Relaxed structures from a DFT study of the Σ3 (110)/(114)[1-10] asymmetric tilt grain boundary in fcc Ir

They can include metastable forms and reference structures, such as a clean host or a free molecule. Learned potentials proposed many of the starting structures, and made any amorphous part.

One form of the boundary (Ir58), relaxed in r2SCAN:
{"group": "P2_1/m", "cell": {"a": 11.535, "b": 2.719, "c": 26.918, "beta": 97.18}, "sites": [["Ir", "2e", 0.0156, 0.75, 0.271], ["Ir", "2e", 0.0294, 0.25, 0.8263], ["Ir", "2e", 0.0421, 0.75, 0.0428], ["Ir", "2e", 0.0484, 0.75, 0.3717], ["Ir", "2e", 0.0761, 0.75, 0.4746], ["Ir", "2e", 0.103, 0.75, 0.576], ["Ir", "2e", 0.1117, 0.75, 0.9084], ["Ir", "2e", 0.1253, 0.25, 0.1298], ["Ir", "2e", 0.1348, 0.75, 0.6761], ["Ir", "2e", 0.1737, 0.75, 0.7753], ["Ir", "2e", 0.1933, 0.25, 0.9923], ["Ir", "2e", 0.1991, 0.25, 0.3156], ["Ir", "2e", 0.2045, 0.75, 0.2208], ["Ir", "2e", 0.2262, 0.25, 0.4219], ["Ir", "2e", 0.2564, 0.25, 0.5243], ["Ir", "2e", 0.2653, 0.25, 0.8572], ["Ir", "2e", 0.2736, 0.75, 0.0772], ["Ir", "2e", 0.2862, 0.25, 0.625], ["Ir", "2e", 0.3228, 0.25, 0.7248], ["Ir", "2e", 0.3455, 0.75, 0.9411], ["Ir", "2e", 0.35, 0.25, 0.1641], ["Ir", "2e", 0.3753, 0.75, 0.3714], ["Ir", "2e", 0.4079, 0.75, 0.4738], ["Ir", "2e", 0.4159, 0.75, 0.8061], ["Ir", "2e", 0.4244, 0.25, 0.0258], ["Ir", "2e", 0.4355, 0.75, 0.2464], ["Ir", "2e", 0.4397, 0.75, 0.575], ["Ir", "2e", 0.472, 0.75, 0.6746], ["Ir", "2e", 0.4976, 0.25, 0.8894]]}

One form of the boundary (Ir54), relaxed in r2SCAN:
54
Lattice="2.7188 0 0 0 11.5349 0.0041 0 4.3619 24.7184" pbc="T T T"
Ir 0 5.767 0
Ir 0 9.612 0.017
Ir 1.359 3.852 1.316
Ir 1.359 7.698 1.384
Ir 1.359 11.507 1.366
Ir 0 1.89 2.671
Ir 0 5.795 2.7
Ir 0 9.614 2.764
Ir 1.359 3.786 3.971
Ir 1.359 11.6 4.104
Ir 1.359 7.74 4.202
Ir 0 5.548 5.299
Ir 0 2.002 5.447
Ir 0 9.787 5.524
Ir 0 7.47 6.703
Ir 1.359 3.943 6.838
Ir 1.359 11.746 6.899
Ir 1.359 9.319 7.914
Ir 0 2.149 8.285
Ir 1.359 6.641 8.75
Ir 0 11.203 9.236
Ir 1.359 4.135 9.541
Ir 0 8.59 10.11
Ir 1.359 13.089 10.595
Ir 0 6.004 10.983
Ir 1.359 10.499 11.449
Ir 0 3.48 11.88
Ir 1.359 7.953 12.358
Ir 0 12.425 12.837
Ir 1.359 5.407 13.268
Ir 0 9.902 13.734
Ir 1.359 2.816 14.122
Ir 0 7.316 14.607
Ir 1.359 11.77 15.175
Ir 0 4.702 15.48
Ir 1.359 9.264 15.967
Ir 0 13.756 16.432
Ir 1.359 6.587 16.803
Ir 1.359 4.16 17.818
Ir 1.359 11.962 17.879
Ir 0 8.436 18.013
Ir 0 6.119 19.193
Ir 0 13.904 19.27
Ir 0 10.358 19.418
Ir 1.359 8.165 20.514
Ir 1.359 4.305 20.613
Ir 1.359 12.12 20.746
Ir 0 6.291 21.953
Ir 0 10.111 22.017
Ir 0 14.015 22.046
Ir 1.359 8.207 23.333
Ir 1.359 4.398 23.351
Ir 1.359 12.053 23.401
Ir 0 6.293 24.7
